Relaxed crystal structures

SrMg2Ir (Cmcm), relaxed in r2SCAN:
{"group": "Cmcm", "cell": {"a": 4.323, "b": 11.097, "c": 8.067}, "sites": [["Sr", "4c", 0, 0.0515, 0.25], ["Mg", "8f", 0, 0.3268, 0.0636], ["Ir", "4c", 0, 0.7678, 0.25]]}

Sr3Mg4Si4 (I4/mmm), relaxed in r2SCAN:
{"group": "I4/mmm", "cell": {"a": 4.511, "c": 26.3}, "sites": [["Sr", "2a", 0, 0, 0], ["Sr", "4e", 0, 0, 0.2957], ["Mg", "8g", 0, 0.5, 0.1046], ["Si", "4e", 0, 0, 0.4536], ["Si", "4e", 0, 0, 0.168]]}

SrMg2Ge2 (I4/mmm), relaxed in r2SCAN:
{"group": "I4/mmm", "cell": {"a": 4.52, "c": 11.44}, "sites": [["Sr", "2a", 0, 0, 0], ["Mg", "4d", 0, 0.5, 0.25], ["Ge", "4e", 0, 0, 0.3869]]}

Sr10Mg9Si10 (P-4), relaxed in r2SCAN:
{"group": "P-4", "cell": {"a": 10.112, "c": 7.537}, "sites": [["Mg", "4h", 0.2946, 0.0986, -0.0009], ["Mg", "4h", 0.4023, 0.8009, -0.0032], ["Mg", "1c", 0.5, 0.5, 0], ["Si", "4h", 0.1042, 0.2091, 0.2256], ["Si", "4h", 0.3014, 0.6032, 0.2155], ["Si", "2g", 0, 0.5, 0.7869], ["Sr", "4h", 0.0946, 0.191, 0.6726], ["Sr", "4h", 0.2994, 0.6012, 0.6582], ["Sr", "2g", 0, 0.5, 0.3447]]}

SrMg3Rh2 (P6/mmm), relaxed in r2SCAN:
{"group": "P6/mmm", "cell": {"a": 6.03, "c": 3.993}, "sites": [["Sr", "1a", 0, 0, 0], ["Rh", "2c", "1/3", "2/3", 0], ["Mg", "3g", 0.5, 0, 0.5]]}

SrMg4Ge3 (P4/mmm), relaxed in r2SCAN:
{"group": "P4/mmm", "cell": {"a": 4.536, "c": 8.779}, "sites": [["Sr", "1a", 0, 0, 0], ["Ge", "2h", 0.5, 0.5, 0.1453], ["Mg", "4i", 0, 0.5, 0.3186], ["Ge", "1b", 0, 0, 0.5]]}

Sr5Mg21Ge15 (P4/m), relaxed in r2SCAN:
{"group": "P4/m", "cell": {"a": 10.17, "c": 8.934}, "sites": [["Sr", "4j", 0.2957, 0.0984, 0], ["Sr", "1c", 0.5, 0.5, 0], ["Ge", "2g", 0, 0, 0.1714], ["Ge", "8l", 0.4024, 0.7985, 0.1437], ["Ge", "4k", 0.3018, 0.1002, 0.5], ["Ge", "1d", 0.5, 0.5, 0.5], ["Mg", "8l", 0.1046, 0.2083, 0.3147], ["Mg", "8l", 0.3002, 0.5988, 0.3182], ["Mg", "4i", 0, 0.5, 0.3167], ["Mg", "1b", 0, 0, 0.5]]}

Sr4Mg20Ge15 (P4/m), relaxed in r2SCAN:
{"group": "P4/m", "cell": {"a": 10.157, "c": 8.72}, "sites": [["Sr", "4j", 0.3973, 0.8005, 0], ["Ge", "8l", 0.3042, 0.1015, 0.1425], ["Ge", "2h", 0.5, 0.5, 0.1437], ["Ge", "1b", 0, 0, 0.5], ["Ge", "4k", 0.3963, 0.8008, 0.5], ["Mg", "8l", 0.0976, 0.1951, 0.3099], ["Mg", "8l", 0.2989, 0.5987, 0.319], ["Mg", "4i", 0, 0.5, 0.3186]]}

Sr5Mg24Ge18 (Cmmm), relaxed in LDA:
{"group": "Cmmm", "cell": {"a": 8.935, "b": 26.802, "c": 8.614}, "sites": [["Sr", "2b", 0.5, 0, 0], ["Sr", "4i", 0, 0.1654, 0], ["Sr", "4i", 0, 0.333, 0], ["Ge", "2d", 0, 0, 0.5], ["Ge", "2c", 0.5, 0, 0.5], ["Ge", "4j", 0, 0.1652, 0.5], ["Ge", "4j", 0, 0.3327, 0.5], ["Ge", "16r", 0.2535, 0.0845, 0.1421], ["Ge", "8m", 0.25, 0.25, 0.1433], ["Mg", "8o", 0.2462, 0, 0.3118], ["Mg", "16r", 0.2502, 0.1665, 0.3182], ["Mg", "8n", 0, 0.081, 0.3097], ["Mg", "8n", 0, 0.2493, 0.319], ["Mg", "8n", 0, 0.4167, 0.3186]]}

Sr10Mg21Ge15 (I4/m), relaxed in LDA:
{"group": "I4/m", "cell": {"a": 10.006, "c": 21.193}, "sites": [["Sr", "16i", 0.3007, 0.1005, 0.1941], ["Sr", "4e", 0, 0, 0.3046], ["Ge", "8h", 0.2967, 0.0985, 0], ["Ge", "2b", 0, 0, 0.5], ["Ge", "4e", 0, 0, 0.1457], ["Ge", "16i", 0.403, 0.798, 0.1539], ["Mg", "16i", 0.1067, 0.2124, 0.077], ["Mg", "16i", 0.3002, 0.5977, 0.0741], ["Mg", "8g", 0, 0.5, 0.0744], ["Mg", "2a", 0, 0, 0]]}

Sr5Mg24Si18 (Cmmm), relaxed in LDA:
{"group": "Cmmm", "cell": {"a": 8.888, "b": 26.632, "c": 8.502}, "sites": [["Sr", "2b", 0.5, 0, 0], ["Sr", "4i", 0, 0.1658, 0], ["Sr", "4i", 0, 0.3329, 0], ["Si", "2d", 0, 0, 0.5], ["Si", "2c", 0.5, 0, 0.5], ["Si", "4j", 0, 0.1653, 0.5], ["Si", "4j", 0, 0.3327, 0.5], ["Si", "16r", 0.2535, 0.0845, 0.1378], ["Si", "8m", 0.25, 0.25, 0.1387], ["Mg", "8o", 0.246, 0, 0.3107], ["Mg", "16r", 0.2502, 0.1665, 0.3171], ["Mg", "8n", 0, 0.081, 0.3085], ["Mg", "8n", 0, 0.2494, 0.3177], ["Mg", "8n", 0, 0.4167, 0.3173]]}

Sr5Mg24Ge18 (Cmmm), relaxed in r2SCAN:
{"group": "Cmmm", "cell": {"a": 9.087, "b": 27.253, "c": 8.727}, "sites": [["Sr", "2b", 0.5, 0, 0], ["Sr", "4i", 0, 0.1654, 0], ["Sr", "4i", 0, 0.3332, 0], ["Ge", "2d", 0, 0, 0.5], ["Ge", "2c", 0.5, 0, 0.5], ["Ge", "4j", 0, 0.1654, 0.5], ["Ge", "4j", 0, 0.3328, 0.5], ["Ge", "16r", 0.2532, 0.0844, 0.1428], ["Ge", "8m", 0.25, 0.25, 0.1441], ["Mg", "8o", 0.2455, 0, 0.311], ["Mg", "16r", 0.2502, 0.1664, 0.318], ["Mg", "8n", 0, 0.0807, 0.309], ["Mg", "8n", 0, 0.2495, 0.3187], ["Mg", "8n", 0, 0.4167, 0.3182]]}
